Relaxed structures: amorphous SiO2/HfO2 with an oxide layer of 75% Ta and 25% Nd

Each slab has the added oxide between SiO2 below and HfO2 above. Learned potentials melted, quenched and relaxed it. DFT then relaxed only its middle, for up to 12 steps.

A slab (Hf24Nd2O114Si24Ta6), relaxed in r2SCAN:
170
Lattice="10.5 0 0 0 10.5 0 0 0 30" pbc="T T F"
O 9.739 0.756 5.383
O 1.187 9.284 5.513
O 9.006 8.667 5.711
O 8.738 3.546 5.81
O 8.251 6.157 5.795
Si 10.173 9.781 5.97
O 3.973 8.956 6.112
O 6.047 0.08 6.228
O 2.245 6.961 6.17
Si 9.345 2.083 6.294
O 5.645 2.652 6.32
O 3.972 4.904 6.319
O 6.487 8.022 6.381
Si 2.411 8.58 6.385
Si 8.047 7.609 6.508
Si 8.325 4.835 6.732
O 3.032 2.526 6.838
Si 5.438 9.182 6.788
Si 6.451 1.424 7.032
O 0.265 2.458 6.96
Si 4.377 3.445 6.952
Si 2.793 5.747 7.098
O 8.058 1.578 7.154
Si 1.647 2.975 7.592
O 1.712 4.614 7.57
O 6.914 4.845 7.579
O 10.213 9.863 7.591
O 9.506 5.06 7.845
O 2.159 9.079 7.921
O 8.411 7.379 8.117
O 3.34 6.514 8.411
O 5.422 9.258 8.431
O 4.755 3.789 8.512
O 0.404 7.352 8.514
Si 0.667 8.96 8.534
O 5.941 1.275 8.565
Si 9.608 6.411 8.743
O 1.731 2.239 9.022
Si 6.05 4.673 8.96
Si 5.269 0.043 9.409
O 5.598 6.144 9.525
Si 4.058 6.584 9.832
O 3.718 0.101 9.924
O 6.939 3.93 10.041
O 1.172 9.409 10.052
O 9.414 6.024 10.276
O 3.675 8.058 10.362
Si 1.153 2.491 10.538
O 0.663 4.05 10.53
Si 2.759 9.404 10.581
O 10.403 1.447 10.725
O 8.85 9.592 10.812
O 6.139 10.383 10.779
O 3.553 5.504 10.951
Si 9.991 4.872 11.257
Si 9.67 0.326 11.619
Si 7.313 4.072 11.608
Si 7.46 9.982 11.649
O 8.898 3.79 11.689
O 2.113 2.366 11.847
O 2.721 9.602 12.174
O 8.238 0.771 12.332
O 6.598 2.8 12.31
O 6.895 5.43 12.318
Si 3.773 5.527 12.556
O 10.383 5.666 12.59
O 6.816 9 12.756
O 0.121 10.307 12.809
O 4.513 4.161 13.113
O 4.344 6.909 13.076
O 2.327 5.186 13.254
O 1.289 7.736 13.294
Nd 4.589 9.892 13.358
Si 5.611 3.011 13.524
Si 1.076 6.168 13.513
O 4.647 1.716 13.634
Hf 2.666 2.432 13.761
Nd 6.47 6.984 13.881
O 2.426 0.561 14.23
Ta 1.169 9.491 14.172
O 6.43 3.293 14.917
O 1.124 2.9 15.073
O 0.629 5.883 15.069
O 10.044 8.659 15.071
O 8.181 6.278 15.202
O 5.181 8.691 15.172
O 2.438 8.72 15.44
O 3.569 3.428 15.451
O 0.37 0.368 15.681
Ta 9.746 6.958 15.733
O 4.959 6.077 15.942
O 8.905 2.467 15.991
Ta 0.167 2.008 16.335
Hf 3.953 7.896 16.442
O 6.034 1.044 16.474
Ta 7.054 2.609 16.617
Ta 4.223 4.514 16.703
O 2.812 5.8 17.292
O 5.709 3.631 17.487
O 9.653 6.707 17.551
O 5.112 8.727 17.939
O 0.409 1.304 18.246
O 7.983 3.885 18.246
O 2.794 8.522 18.246
Hf 5.826 0.077 18.256
O 7.672 1.418 18.251
O 0.47 3.906 18.421
O 3.84 0.712 18.548
O 3.43 3.624 18.462
O 0.181 9.287 18.588
O 7.558 9.356 18.562
Hf 2.032 10.309 18.828
Hf 9.12 0.062 18.943
Hf 9.362 5.2 18.863
Ta 2.222 5.139 19.025
O 0.688 6.159 19.551
O 5.771 6.842 19.695
Hf 4.149 8.027 19.822
O 5.811 1.405 19.89
Hf 4.021 2.399 20.036
Hf 7.355 2.802 19.988
O 3.225 6.267 20.011
O 8.854 6.805 20.042
Hf 0.44 2.573 20.084
Hf 0.184 7.981 20.126
Hf 7.234 8.005 20.091
O 2.079 1.372 20.246
O 9.181 1.505 20.308
O 5.622 3.778 20.527
O 2.043 9.123 20.524
O 5.609 9.316 20.538
O 2.07 3.901 20.576
O 9.182 4.03 20.558
O 9.123 9.309 20.59
O 0.354 2.793 22.195
O 3.879 2.794 22.197
O 7.367 2.792 22.2
O 0.369 8.044 22.193
O 3.889 8.046 22.19
O 7.379 8.043 22.195
O 0.37 0.072 22.386
O 3.875 0.073 22.384
O 7.373 0.073 22.393
O 0.372 5.319 22.393
O 3.877 5.321 22.394
O 7.373 5.322 22.399
Hf 2.122 4.213 22.677
Hf 5.625 4.208 22.686
Hf 9.119 4.207 22.683
Hf 2.123 9.463 22.67
Hf 5.625 9.458 22.674
Hf 9.121 9.458 22.676
Hf 0.366 1.545 23.778
Hf 3.871 1.544 23.779
Hf 7.369 1.545 23.785
Hf 0.375 6.797 23.779
Hf 3.88 6.799 23.778
Hf 7.378 6.798 23.785
O 2.114 2.843 24.145
O 2.13 8.097 24.142
O 2.12 0.404 24.196
O 5.617 0.398 24.201
O 9.122 0.399 24.203
O 5.619 2.841 24.163
O 9.113 2.842 24.161
O 2.126 5.657 24.202
O 5.624 5.653 24.21
O 9.128 5.651 24.207
O 5.63 8.095 24.153
O 9.126 8.094 24.156

A slab (Hf24Nd2O114Si24Ta6), relaxed in r2SCAN:
170
Lattice="10.5 0 0 0 10.5 0 0 0 30" pbc="T T F"
O 0.157 7.94 5.441
O 8.508 2.124 5.473
O 2.84 7.321 5.523
O 8 7.351 5.484
O 0.565 1.267 5.628
O 2.162 9.77 5.637
O 5.884 2.443 5.713
O 5.411 6.386 5.688
O 3.276 1.653 5.844
O 7.429 4.682 5.841
O 9.048 9.944 5.839
Si 1.643 8.293 6.02
Si 9.534 1 6.106
Si 7.337 3.072 6.147
Si 9.2 8.319 6.09
Si 6.974 6.236 6.16
Si 1.981 0.748 6.253
Si 3.934 6.487 6.383
O 3.195 5.057 6.608
Si 4.66 1.943 6.662
O 4.979 0.571 7.478
O 1.437 8.235 7.617
O 9.583 1.3 7.71
O 0.478 5.422 7.692
O 9.196 7.953 7.693
O 7.467 2.858 7.755
O 4.41 3.12 7.752
O 7.012 6.582 7.761
O 4.149 7.168 7.824
O 1.915 0.639 7.898
Si 3.121 4.091 7.895
O 1.792 3.168 8.027
O 7.395 0.229 8.325
Si 8.22 1.629 8.513
Si 5.835 0.018 8.731
Si 8.152 7.243 8.721
O 5.488 8.988 8.936
Si 1.863 1.843 8.99
Si 0.136 5.622 9.16
Si 4.254 8.033 9.161
Si 1.515 8.32 9.208
O 3.313 4.823 9.319
O 2.959 8.962 9.511
O 9.201 6.307 9.553
O 3.292 2.013 9.759
O 1.564 6.719 9.814
O 7.476 8.083 9.892
O 5.491 0.785 10.12
O 8.316 1.97 10.068
O 5.919 3.286 10.164
O 0.381 8.974 10.151
O 0.93 1.617 10.304
Si 4.713 2.185 10.431
O 0.296 4.545 10.381
Si 2.995 5.91 10.445
O 4.229 6.987 10.403
Si 7.349 2.987 10.894
O 8.253 4.278 11.132
Si 7.517 7.986 11.475
Si 9.798 4.298 11.63
Si 10.43 9.119 11.725
Si 0.545 1.534 11.902
O 2.757 5.349 11.888
O 10.158 0.183 12.002
O 4.401 2.466 12.015
O 9.025 8.338 11.985
O 6.475 9.075 12.074
O 7.304 6.557 12.194
O 7.027 2.326 12.343
O 10.205 2.868 12.269
O 9.84 5.427 12.794
O 0.948 8.486 12.801
Si 5.601 2.261 13.094
O 1.616 1.419 13.155
O 5.38 0.775 13.687
Ta 8.496 6.444 13.742
Ta 6.457 9.68 13.869
Nd 3.198 4.855 13.984
O 5.448 3.329 14.29
O 8.081 10.301 14.324
O 7.016 7.732 14.467
O 9.669 7.614 14.572
Ta 1.037 8.16 14.751
O 2.129 9.728 14.829
O 1.982 6.638 14.854
Ta 2.077 1.114 15.043
O 4.856 5.956 14.982
O 2.975 2.83 15.12
O 8.134 5.257 15.109
O 5.128 9.121 15.145
Ta 5.682 7.267 15.899
Hf 4.911 2.389 16.038
O 0.603 1.335 16.147
O 3.663 0.756 16.288
O 6.331 0.996 16.327
Nd 8.848 10.211 16.482
O 0.316 8.668 16.557
O 10.2 4.12 16.955
O 6.983 8.91 16.974
Hf 8.515 5.155 17.094
O 4.245 7.927 17.06
Hf 5.212 10.003 17.12
O 6.708 6.392 17.25
O 4.588 3.358 17.669
Hf 0.205 2.53 17.945
O 9.013 1.416 18.011
O 7.393 3.716 17.951
O 9.199 6.715 18.141
Hf 0.362 8.014 18.52
O 1.762 6.722 18.643
O 5.154 0.841 18.715
O 1.955 2.093 18.731
O 8.994 9.179 18.7
O 2.028 9.347 18.738
Hf 7.39 7.77 18.851
Hf 3.478 7.678 18.982
O 5.476 8.818 18.952
Hf 3.811 2.352 19.223
Ta 8.005 2.623 19.344
O 9.679 3.311 19.611
O 4.323 6.086 19.61
O 7.107 6.207 19.988
O 7.437 0.895 20.175
O 0.163 0.85 20.394
Hf 5.446 10.176 20.413
Hf 5.643 5.014 20.493
Hf 9.081 10.157 20.455
Hf 1.888 10.349 20.451
O 3.651 0.828 20.66
O 4.117 3.539 20.726
O 0.251 8.742 20.677
O 7.036 3.446 20.761
O 3.719 8.766 20.797
O 7.29 8.868 20.77
O 2.009 4.684 22.486
O 5.506 4.691 22.483
O 9.008 4.685 22.481
O 2.01 9.933 22.485
O 5.507 9.94 22.481
O 9.004 9.936 22.482
O 2.007 2.155 22.677
O 5.506 2.163 22.675
O 9.008 2.158 22.677
O 2.007 7.405 22.679
O 5.507 7.413 22.682
O 9.007 7.408 22.672
Hf 0.258 3.272 22.967
Hf 3.756 3.276 22.967
Hf 7.258 3.276 22.964
Hf 0.258 8.522 22.964
Hf 3.756 8.525 22.969
Hf 7.258 8.527 22.965
Hf 2.006 0.686 24.069
Hf 5.506 0.69 24.065
Hf 9.006 0.687 24.067
Hf 2.006 5.936 24.07
Hf 5.506 5.939 24.07
Hf 9.007 5.938 24.064
O 0.257 4.642 24.438
O 3.758 4.644 24.441
O 7.257 4.644 24.438
O 0.255 9.892 24.436
O 3.758 9.894 24.442
O 7.257 9.894 24.44
O 0.257 1.833 24.496
O 3.756 1.835 24.493
O 7.256 1.837 24.49
O 0.254 7.085 24.493
O 3.755 7.085 24.497
O 7.26 7.087 24.492

A slab (Hf24Nd2O114Si24Ta6), relaxed in r2SCAN:
170
Lattice="10.5 0 0 0 10.5 0 0 0 30" pbc="T T F"
O 2.934 7.616 5.211
O 2.021 5.082 5.365
O 2.283 10.496 5.58
O 10.009 3.853 5.73
O 4.697 5.555 5.769
Si 3.159 6.142 5.895
O 1.854 2.555 5.985
O 7.084 4.106 5.986
Si 2.674 8.983 6.093
Si 1.091 3.98 6.163
O 6.705 0.15 6.344
O 9.384 10.019 6.54
Si 2.622 1.268 6.563
O 4.266 1.364 6.551
Si 8.585 3.684 6.577
Si 6.032 5.204 6.66
O 4.204 9.258 6.671
O 8.49 2.088 6.92
O 6.965 6.523 6.913
O 1.292 8.655 6.925
Si 5.177 0.056 6.95
Si 8.154 0.487 7.071
O 9.471 7.399 7.143
Si 10.236 8.835 7.336
O 2.877 6.383 7.482
O 1.141 4.42 7.73
O 8.774 4.814 7.757
Si 8.352 6.4 7.775
O 2.164 1.002 8.123
O 5.543 4.683 8.133
Si 2.068 5.465 8.546
O 5.476 10.496 8.513
O 8.065 0.122 8.649
O 10.206 9.215 8.917
O 3.169 4.537 9.304
O 8.261 6.838 9.335
Si 4.719 4.964 9.537
O 1.094 6.232 9.532
Si 2.627 1.09 9.704
Si 9.082 10.067 9.745
O 4.102 1.76 9.804
Si 5.479 0.861 9.859
O 6.684 1.893 10.141
O 4.49 6.465 10.238
O 9.681 0.849 10.477
O 1.533 1.95 10.541
O 2.834 10.177 10.547
O 5.455 4.12 10.659
O 8.272 9.067 10.741
Si 8.689 7.507 10.76
O 5.402 10.255 11.042
Si 0.768 6.322 11.111
Si 6.565 3.107 11.226
O 10.278 7.59 11.174
O 7.968 3.897 11.338
Si 0.298 1.443 11.464
O 10.355 5.109 11.746
Si 3.825 6.712 11.72
Si 3.977 9.885 11.713
O 2.209 6.412 11.835
O 8.051 6.505 11.862
Si 8.726 5.048 12.181
O 3.917 8.299 12.167
O 0.735 0.22 12.49
O 10.185 2.424 12.591
O 6.025 2.493 12.619
O 4.594 5.74 12.749
O 3.897 0.202 13.11
O 8.747 4.758 13.75
O 8.761 10.399 13.969
Ta 10.478 0.871 14.109
Hf 4.948 1.861 14.127
Si 4.356 5.34 14.329
O 3.863 3.731 14.422
O 1.264 2.35 14.519
Hf 10.419 3.981 14.477
O 3.467 6.572 14.87
Nd 3.118 8.839 14.934
O 9.272 2.342 15.038
O 5.797 5.307 15.13
O 6.323 0.256 15.182
O 0.949 10.072 15.164
O 0.555 5.831 15.265
Si 7.85 10.167 15.292
O 3.735 0.935 15.577
O 7.547 8.543 15.626
O 6.014 2.679 15.661
Nd 2.462 2.813 16.433
O 8.978 0.158 16.451
O 0.212 3.787 16.521
Ta 6.487 4.234 16.557
O 7.984 5.559 16.675
O 1.678 8.105 16.681
Hf 5.016 0.394 17.026
Ta 1.12 6.277 17.012
Ta 8.036 7.373 17
O 4.243 9.037 16.99
Hf 9.585 2.264 17.054
O 9.757 7.906 17.146
O 2.639 5.121 17.168
Hf 0.393 9.735 17.187
O 0.78 1.219 17.27
O 4.497 2.26 17.81
O 5.289 4.785 17.772
O 6.787 10.268 17.795
O 7.707 2.961 17.86
O 0.084 5.871 18.56
O 3.8 0.225 18.828
O 7.4 7.75 18.756
O 2.293 3.216 18.939
O 2.273 6.898 18.927
O 1.503 9.636 18.932
O 10.001 2.962 19.023
Hf 3.62 5.23 18.979
Hf 3.461 8.668 19.003
O 9.437 10.192 19.078
O 4.741 6.883 19.258
Ta 7.623 9.755 19.349
Ta 3.707 2.01 19.53
Hf 8.207 2.685 19.834
O 5.46 9.266 20.042
O 4.69 3.66 20.07
O 7.177 0.928 20.219
Hf 0.796 6.531 20.427
Hf 0.838 3.348 20.51
O 2.332 4.988 20.743
Hf 6.013 7.39 20.709
O 0.026 8.29 20.689
Hf 0.473 10.162 20.662
O 2.017 1.543 20.795
O 7.526 4.144 20.949
O 3.026 8.4 20.953
O 9.695 1.667 21.09
O 10.151 4.936 21.128
O 7.568 8.918 21.135
O 4.563 1.395 21.168
O 4.945 5.653 21.84
Hf 5.733 3.648 21.897
Hf 5.825 10.406 21.864
O 7.323 6.699 22.183
O 1.758 10.075 22.449
O 6.698 1.972 22.497
O 5.285 8.266 22.451
O 1.393 3.43 22.574
O 1.612 6.69 22.589
O 9.768 10.05 22.573
Hf 2.969 1.438 22.711
Hf 8.608 5.118 22.829
O 9.654 6.909 22.827
Hf 8.575 1.296 22.863
O 4.017 3.257 22.864
Hf 2.912 5.051 22.889
Hf 3.2 8.475 22.898
O 9.263 3.214 23.068
O 4.196 10.399 23.136
Hf 8.271 8.418 23.234
O 7.268 10.211 23.232
O 6.699 4.631 23.608
Hf 5.825 6.495 23.687
O 3.83 6.642 23.949
Hf 0.576 10.148 24.162
Hf 0.4 3.263 24.268
Hf 0.515 6.801 24.288
O 1.788 1.48 24.374
O 1.869 8.526 24.528
O 9.784 1.298 24.556
O 1.781 4.906 24.597
O 9.805 5.089 24.609
O 7.101 7.622 24.639
O 9.842 8.559 24.712

A slab (Hf24Nd2O114Si24Ta6), relaxed in r2SCAN:
170
Lattice="10.5 0 0 0 10.5 0 0 0 30" pbc="T T F"
O 0.076 7.246 5.281
O 2.615 6.814 5.457
O 7.717 6.801 5.81
O 5.443 2.107 5.947
O 3.907 4.44 5.861
O 1.752 9.341 5.923
O 6.523 4.466 5.998
Si 1.427 7.761 6.032
O 3.986 0.092 6.107
O 5.176 6.732 6.099
Si 9.23 7.217 6.21
Si 3.738 6.014 6.289
O 6.92 10.473 6.293
Si 5.208 3.607 6.424
O 9.103 8.836 6.396
Si 5.449 0.635 6.627
Si 6.545 5.991 6.566
Si 2.524 10.424 6.854
O 1.488 1.186 7.08
Si 8.323 10.082 7.064
O 9.348 0.839 7.266
O 10.342 3.313 7.294
O 9.539 5.99 7.254
O 1.266 7.563 7.649
Si 0.108 1.765 7.775
O 3.376 6.123 7.874
O 5.057 3.62 8.041
Si 10.142 4.735 8.075
O 5.37 0.556 8.246
O 6.45 5.825 8.217
O 2.964 9.984 8.373
O 7.96 9.428 8.49
Si 2.001 6.512 8.645
O 1.083 5.178 8.685
Si 5.653 4.68 9.104
Si 4.172 0.146 9.252
O 0.218 1.749 9.39
O 9.142 4.621 9.352
O 9.131 7.239 9.659
Si 8.796 8.822 9.838
O 10.132 9.788 9.999
O 6.39 3.64 10.078
O 4.73 5.603 10.109
O 2.471 7.11 10.051
O 4.808 9.482 10.188
O 3.655 1.3 10.26
Si 8.984 5.802 10.491
Si 0.006 0.733 10.634
Si 3.593 6.346 10.986
O 7.461 5.684 11.149
O 8.174 8.805 11.354
O 1.379 0.805 11.524
Si 6.809 4.223 11.522
O 10.112 5.616 11.61
Si 2.954 1.092 11.705
O 9.392 1.206 11.686
Si 4.668 9.152 11.747
O 2.807 5.271 11.836
O 4.139 7.629 11.919
O 8.073 3.405 12.013
O 3.436 10.125 12.351
O 5.534 4.011 12.523
O 3.327 2.35 12.638
O 5.945 9.6 12.582
Si 8.675 2.157 12.783
O 10.35 8.255 12.905
Si 8.753 8.373 12.855
Nd 1.07 4.843 13.05
O 7.372 1.353 13.351
Si 4.409 3.314 13.486
O 7.979 7.069 13.493
Nd 1.829 8.694 13.746
Si 6.864 10.352 13.705
O 9.713 2.843 13.843
O 8.242 9.549 13.862
O 5.242 6.272 14.067
O 3.441 4.341 14.3
O 2.01 6.495 14.417
O 5.107 2.435 14.617
Ta 6.894 6.318 14.883
O 0.953 10.347 14.922
O 7.827 4.711 15.035
O 5.922 10.371 15.024
Ta 3.661 6.014 15.35
O 3.816 7.997 15.601
Hf 9.206 3.418 15.789
O 6.971 7.856 16.001
O 7.887 2.104 16.212
O 0.46 2.42 16.218
Hf 5.998 1.818 16.259
O 5.572 5.676 16.496
Hf 5.4 8.876 16.467
Ta 0.782 0.637 16.566
O 2.835 5.387 16.906
O 9.682 4.925 17.054
O 2.534 0.137 17.178
O 9.708 10.353 17.273
O 5.931 0.134 17.403
O 5.4 3.101 17.649
Hf 6.097 4.868 18.324
O 5.038 8.573 18.478
O 7.974 3.768 18.621
O 0.767 1.183 18.814
O 7.839 6.233 18.751
O 0.724 6.438 18.777
O 0.739 3.951 18.853
Ta 9.514 5.02 18.925
Hf 2.378 5.202 18.854
O 7.848 9.104 18.883
O 7.824 0.992 19.04
O 4.408 5.808 19.016
O 0.744 9.231 18.987
Ta 9.506 10.232 19.214
Hf 2.474 10.393 19.172
O 4.391 0.683 19.261
Ta 6.205 10.252 19.312
O 2.833 3.507 19.987
O 5.981 3.597 20.227
Hf 4.476 7.453 20.249
O 2.809 8.721 20.241
Hf 0.835 2.531 20.304
Hf 7.79 2.572 20.307
Hf 7.82 7.556 20.31
Hf 0.86 7.696 20.319
Hf 4.41 2.369 20.384
O 9.536 3.638 20.519
O 9.54 8.829 20.608
O 9.67 1.05 20.746
O 2.529 6.284 20.716
O 9.573 6.293 20.697
O 6.069 8.896 20.678
O 2.463 1.133 20.828
O 6.18 1.09 20.842
O 6.169 6.368 20.829
O 7.851 2.228 22.45
O 0.857 7.481 22.433
O 4.34 7.481 22.434
O 7.85 7.475 22.431
O 0.854 2.233 22.452
O 4.344 2.233 22.452
O 7.852 4.946 22.636
O 0.852 4.951 22.645
O 4.352 4.952 22.645
O 0.855 10.205 22.635
O 4.35 10.206 22.635
O 7.852 10.201 22.628
Hf 2.602 0.824 22.932
Hf 6.102 0.819 22.927
Hf 9.603 0.818 22.928
Hf 2.602 6.068 22.923
Hf 6.103 6.063 22.919
Hf 9.602 6.062 22.919
Hf 0.852 3.481 24.039
Hf 4.352 3.482 24.038
Hf 7.852 3.479 24.035
Hf 0.854 8.728 24.019
Hf 4.35 8.73 24.02
Hf 7.852 8.727 24.014
O 2.601 2.186 24.415
O 6.102 2.183 24.405
O 9.602 2.181 24.407
O 2.6 7.436 24.398
O 6.1 7.434 24.385
O 9.603 7.431 24.387
O 6.104 9.874 24.446
O 9.601 9.872 24.445
O 2.602 4.631 24.458
O 6.105 4.628 24.457
O 9.598 4.626 24.456
O 2.602 9.878 24.451

A slab (Hf24Nd2O114Si24Ta6), relaxed in r2SCAN:
170
Lattice="10.5 0 0 0 10.5 0 0 0 30" pbc="T T F"
O 1.272 0.677 5.447
O 3.287 2.171 5.414
O 3.533 9.895 5.358
O 3.229 7.18 5.707
O 9.991 2.781 5.801
O 2.45 4.68 5.924
Si 2.821 0.724 5.961
O 9.232 0.253 6.15
O 5.011 3.895 6.101
Si 0.002 1.269 6.208
O 7.404 2.807 6.257
Si 3.462 3.5 6.321
Si 3.416 8.642 6.388
Si 2.376 6.126 6.619
Si 8.826 3.444 6.728
O 8.62 5.064 6.827
O 0.836 6.633 6.781
Si 6.089 3.212 7.105
O 1.993 8.897 7.184
O 4.726 8.61 7.321
O 7.237 9.408 7.275
Si 8.752 9.887 7.449
O 6.768 6.92 7.521
O 3.221 0.674 7.567
O 9.786 8.64 7.622
Si 0.744 7.982 7.711
O 0.48 1.343 7.767
O 5.498 1.942 7.927
O 3.233 3.182 7.92
Si 7.53 5.58 7.943
Si 6.188 8.374 7.939
O 3.021 6.167 8.133
O 6.457 4.384 8.156
O 9.069 2.975 8.27
Si 3.953 1.817 8.469
O 8.807 0.345 8.769
Si 9.789 1.639 8.828
O 1.171 7.625 9.285
O 8.301 5.785 9.36
O 6.181 8.634 9.509
Si 2.639 6.824 9.601
O 3.73 1.496 9.989
O 3.766 7.868 10.148
O 10.059 1.791 10.378
O 2.446 5.674 10.703
Si 5.136 8.541 10.757
Si 8.445 5.156 10.864
O 9.857 4.352 10.994
O 7.271 4.15 11.267
O 4.8 4.702 11.251
O 4.903 10.049 11.283
Si 4.477 1.101 11.385
Nd 10.076 8.895 11.377
O 5.701 2.135 11.541
Si 10.133 2.856 11.626
O 8.386 6.473 11.824
O 5.934 7.643 11.822
Si 5.886 3.704 11.967
Si 3.423 5.204 11.952
O 1.079 2.488 12.152
O 3.402 1.324 12.548
O 1.323 8.255 12.459
Si 7.318 7.44 12.668
O 8.233 8.766 12.699
O 9.081 2.685 12.819
O 2.924 3.963 12.797
O 10.001 10.497 12.78
O 3.551 6.414 12.98
Si 2.382 2.49 13.06
O 5.713 3.864 13.558
O 3.689 8.942 13.832
Ta 2.366 7.636 13.854
O 6.99 0.224 13.959
O 6.946 6.998 14.142
Ta 8.733 10.303 14.181
O 1.053 6.225 14.298
Si 9.228 2.891 14.45
O 2.184 2.232 14.611
O 10.426 3.91 14.775
O 9.386 1.389 15.034
O 7.853 3.5 14.954
Nd 5.16 9.885 15.164
O 5.1 1.728 15.353
Si 0.204 5.407 15.394
Ta 6.017 3.409 15.459
O 8.772 8.924 15.539
O 9.294 6.106 15.751
O 2.142 8.107 15.813
Hf 7.577 7.004 16.049
Hf 3.193 2.096 16.235
O 3.181 0.086 16.522
O 4.368 3.842 16.472
O 6.433 5.316 16.489
O 5.973 8.334 16.602
O 1.086 5.268 16.747
O 0.37 10.084 16.689
O 6.72 2.86 17.22
O 7.744 0.199 17.283
Ta 2.021 9.164 17.33
Ta 9.239 9.522 17.518
O 1.829 2.565 17.596
O 8.146 7.923 17.889
Ta 5.743 4.646 18.228
Hf 1.614 4.501 18.429
O 3.45 8.311 18.36
O 0.482 8.312 18.464
Hf 6.58 1.349 18.595
Hf 6.066 8.561 18.605
O 3.712 4.851 18.738
O 5.059 10.468 18.698
O 5.557 6.58 18.828
O 10.22 3.521 18.853
O 9.767 0.271 18.958
O 2.108 0.171 19.072
O 5.185 2.904 19.068
Hf 0.766 1.687 19.22
O 7.31 4.558 19.291
O 1.822 6.035 19.725
O 7.329 9.766 19.661
Hf 3.746 6.848 19.978
O 7.696 1.906 20.11
O 2.018 3.081 20.067
Hf 3.65 10.144 20.247
Hf 8.9 3.793 20.328
Hf 0.62 7.494 20.4
Hf 3.868 3.412 20.526
O 4.906 8.553 20.599
Hf 8.709 0.122 20.708
O 2.361 8.409 20.708
O 9.87 5.408 20.916
O 4.281 1.488 20.979
O 10.066 1.823 20.954
O 4.524 5.262 21.036
O 9.817 8.902 21.008
O 1.031 0.006 22.625
O 6.28 0.016 22.61
O 1.033 3.507 22.627
O 6.28 3.513 22.611
O 1.033 7.01 22.628
O 6.282 7.014 22.607
O 3.753 0.01 22.806
O 9.005 0.019 22.817
O 3.755 3.513 22.809
O 9.007 3.516 22.816
O 3.752 7.013 22.804
O 9.009 7.018 22.816
Hf 4.872 1.762 23.092
Hf 10.123 1.766 23.111
Hf 4.871 5.265 23.091
Hf 10.124 5.266 23.112
Hf 4.871 8.762 23.089
Hf 10.123 8.768 23.11
Hf 2.291 0.008 24.204
Hf 7.532 0.018 24.199
Hf 2.292 3.509 24.206
Hf 7.533 3.517 24.199
Hf 2.291 7.01 24.206
Hf 7.533 7.017 24.196
O 1 1.759 24.58
O 3.442 1.759 24.623
O 6.242 1.769 24.567
O 8.683 1.769 24.634
O 0.996 5.258 24.584
O 3.439 5.264 24.624
O 6.24 5.27 24.565
O 8.68 5.267 24.628
O 0.996 8.766 24.583
O 3.44 8.757 24.624
O 6.24 8.767 24.563
O 8.68 8.769 24.629
